Relaxed point defects in Sr4Ag3Cd (Pmm2)

Each is one defect in a periodic cell, named by the atoms that it adds and removes. Nearby atoms may have rearranged, and its site needn't be the most stable one. Unless it was free, the lattice is the bulk crystal's, which may come from another functional.

One Sr vacancy (Ag18Cd6Sr23, net moment 0.5 μB), relaxed in r2SCAN:
47
Lattice="0 9.5824 0 0 0 12.0838 13.5234 0 24.1675" pbc="T T T"
Ag 1.051 2.428 4.023
Sr 2.225 0.031 6.053
Sr 2.221 4.808 6.062
Ag 0.096 2.413 6.804
Ag 4.448 0.02 8.576
Ag 4.448 4.815 8.571
Sr 2.16 2.42 9.438
Sr 2.158 7.213 9.412
Sr 4.385 0.051 12.098
Sr 4.378 4.802 12.088
Cd 6.701 7.194 12.943
Cd 6.671 2.432 12.967
Cd 2.134 7.221 13.025
Cd 2.014 2.441 13.202
Ag 6.684 0.019 14.597
Ag 6.728 4.813 14.595
Ag 2.138 0.039 14.729
Ag 2.131 4.825 14.727
Sr 4.447 7.202 15.531
Sr 4.446 2.429 15.61
Sr 6.745 4.832 18.156
Sr 6.73 9.579 18.162
Ag 8.996 2.414 18.942
Ag 9.071 7.197 18.94
Ag 4.467 7.207 19.038
Ag 4.487 2.42 19.064
Ag 9.032 0.019 20.555
Ag 9.054 4.802 20.566
Sr 11.272 2.398 21.351
Sr 11.256 7.211 21.423
Sr 6.743 2.426 21.463
Sr 6.752 7.198 21.474
Sr 8.949 0.063 24.138
Sr 9.013 4.763 24.145
Sr 13.379 4.793 24.225
Sr 13.391 0.103 24.253
Cd 11.177 7.24 25.022
Cd 12.2 2.58 26.733
Ag 11.117 9.553 26.712
Sr 8.869 2.374 27.604
Sr 8.915 7.229 27.604
Sr 13.459 7.221 27.612
Sr 11.343 0.146 30.073
Sr 11.358 4.667 30.089
Ag 13.452 7.203 31.029
Ag 13.484 0.031 32.692
Ag 13.466 4.793 32.704
